Relaxed structures: P6/mmm TaB2(0001) on Cmce CoGe2(201)

5 cells of TaB2(0001) on 1 of CoGe2(201), with [1-100] along [010]; the film is strained by +4.6% and +0.6% in the plane and −1.6% along its normal. The learned potential PET-MAD placed the film on the substrate, for up to three pairs of terminations. DFT then relaxed up to 6 Å on each side of the interface, with the rest of the substrate held and the rest of the film rigid, and the same atoms of each slab alone.

The interface (40 B, 12 Co, 24 Ge and 20 Ta atoms), relaxed in r2SCAN+rVV10:
96
Lattice="5.5821 0 0 -2.791 7.7501 0 0 0 38.4" pbc="T T F"
Ge 1.524 4.345 7.547
Ge 1.392 0.558 7.816
Ge 4.188 0.599 7.774
Co 0.047 2.552 7.875
Ge -1.104 4.684 8.023
Co 2.773 6.339 7.974
Ge 0.822 6.121 9.338
Ge 4.181 2.551 9.732
Ge 1.428 2.552 9.76
Co 2.778 4.533 9.766
Co 2.792 0.571 9.879
Ge -1.918 6.81 10.086
Ge 4.705 0.32 11.348
Co -0.007 6.546 11.643
Co -0.008 2.58 11.734
Ge -1.409 4.565 11.692
Ge 1.37 4.576 11.698
Ge 1.907 1.076 12.06
Ge 3.667 2.357 13.251
Co -0.01 0.824 13.553
Ge -1.403 6.578 13.636
Ge 1.381 6.564 13.647
Co 2.777 4.599 13.73
Ge 0.857 3.094 13.974
Ge -0.867 4.384 15.214
Ge 4.173 0.867 15.489
Co 2.79 2.853 15.49
Ge 1.355 0.828 15.561
Co -0.05 6.596 15.707
Ge 1.934 5.126 16.003
Ge 4.09 2.896 17.404
Ge -1.934 6.325 17.439
Ge 1.469 2.796 17.478
Co 0.092 4.777 17.543
Co -0.022 0.956 17.57
Ge 0.766 7.344 17.73
Ta 2.511 1.274 19.636
Ta 2.514 4.395 19.628
Ta -0.22 2.848 19.662
Ta -0.268 5.942 19.723
Ta 2.555 7.451 19.724
B 3.473 2.834 21.148
B 0.691 1.285 21.185
B 4.376 1.289 21.163
B 1.599 2.839 21.179
B -1.217 4.376 21.174
B 0.702 4.386 21.183
B -2.104 5.919 21.216
B 1.587 5.929 21.195
B -1.202 7.494 21.201
B 0.691 7.493 21.209
Ta 2.544 1.294 22.815
Ta -0.266 2.838 22.806
Ta 2.534 4.374 22.809
Ta -0.25 5.934 22.838
Ta 2.531 7.484 22.843
B 0.679 1.284 24.442
B 4.388 1.284 24.442
B 1.597 2.834 24.442
B 3.47 2.833 24.442
B -1.194 4.384 24.442
B 0.679 4.383 24.442
B -2.112 5.934 24.442
B 1.597 5.934 24.442
B -1.194 7.484 24.442
B 0.679 7.484 24.442
Ta 2.534 1.284 26.071
Ta -0.257 2.834 26.071
Ta 2.534 4.384 26.071
Ta -0.257 5.934 26.071
Ta 2.534 7.484 26.071
B 0.68 1.283 27.68
B 4.388 1.283 27.681
B 1.597 2.833 27.681
B 3.471 2.833 27.68
B -1.194 4.383 27.681
B 0.68 4.383 27.68
B -2.111 5.933 27.68
B 1.597 5.933 27.681
B -1.194 7.483 27.681
B 0.68 7.483 27.68
Ta 2.534 1.28 29.288
Ta -0.258 2.83 29.288
Ta 2.534 4.38 29.288
Ta -0.258 5.93 29.288
Ta 2.533 7.48 29.288
B 0.686 1.28 30.88
B 4.383 1.283 30.883
B 1.592 2.833 30.883
B 3.477 2.83 30.88
B -1.199 4.383 30.883
B 0.686 4.38 30.88
B -2.106 5.931 30.88
B 1.592 5.933 30.883
B -1.199 7.483 30.883
B 0.685 7.481 30.88

The strained slab of P6/mmm TaB2(0001) alone (40 B and 20 Ta atoms), relaxed in r2SCAN+rVV10:
60
Lattice="5.5821 0 0 -2.791 7.7501 0 0 0 25.6" pbc="T T F"
Ta 2.498 1.322 7.256
Ta -0.293 2.872 7.256
Ta 2.498 4.422 7.256
Ta -0.293 5.972 7.256
Ta 2.498 7.522 7.256
B 0.65 1.323 8.713
B 4.346 1.321 8.713
B 1.555 2.871 8.713
B 3.441 2.873 8.713
B -1.236 4.421 8.713
B 0.65 4.423 8.713
B -2.141 5.973 8.713
B 1.555 5.971 8.713
B -1.236 7.521 8.713
B 0.65 7.523 8.713
Ta 2.498 1.322 10.363
Ta -0.293 2.872 10.363
Ta 2.498 4.422 10.363
Ta -0.293 5.972 10.363
Ta 2.498 7.522 10.363
B 0.644 1.322 11.988
B 4.353 1.323 11.987
B 1.562 2.873 11.987
B 3.435 2.872 11.988
B -1.229 4.423 11.987
B 0.644 4.422 11.988
B -2.147 5.972 11.988
B 1.562 5.973 11.987
B -1.229 7.523 11.987
B 0.644 7.522 11.988
Ta 2.498 1.322 13.617
Ta -0.293 2.872 13.617
Ta 2.498 4.422 13.617
Ta -0.293 5.972 13.617
Ta 2.498 7.522 13.617
B 0.645 1.322 15.226
B 4.352 1.322 15.226
B 1.561 2.872 15.226
B 3.436 2.872 15.226
B -1.23 4.422 15.226
B 0.645 4.422 15.226
B -2.146 5.972 15.226
B 1.561 5.972 15.226
B -1.23 7.522 15.226
B 0.645 7.522 15.226
Ta 2.498 1.319 16.833
Ta -0.293 2.869 16.833
Ta 2.498 4.419 16.833
Ta -0.293 5.969 16.833
Ta 2.498 7.519 16.833
B 0.65 1.319 18.425
B 4.347 1.321 18.428
B 1.556 2.871 18.428
B 3.441 2.869 18.425
B -1.235 4.421 18.428
B 0.65 4.419 18.425
B -2.141 5.969 18.425
B 1.556 5.971 18.428
B -1.235 7.521 18.428
B 0.65 7.519 18.425
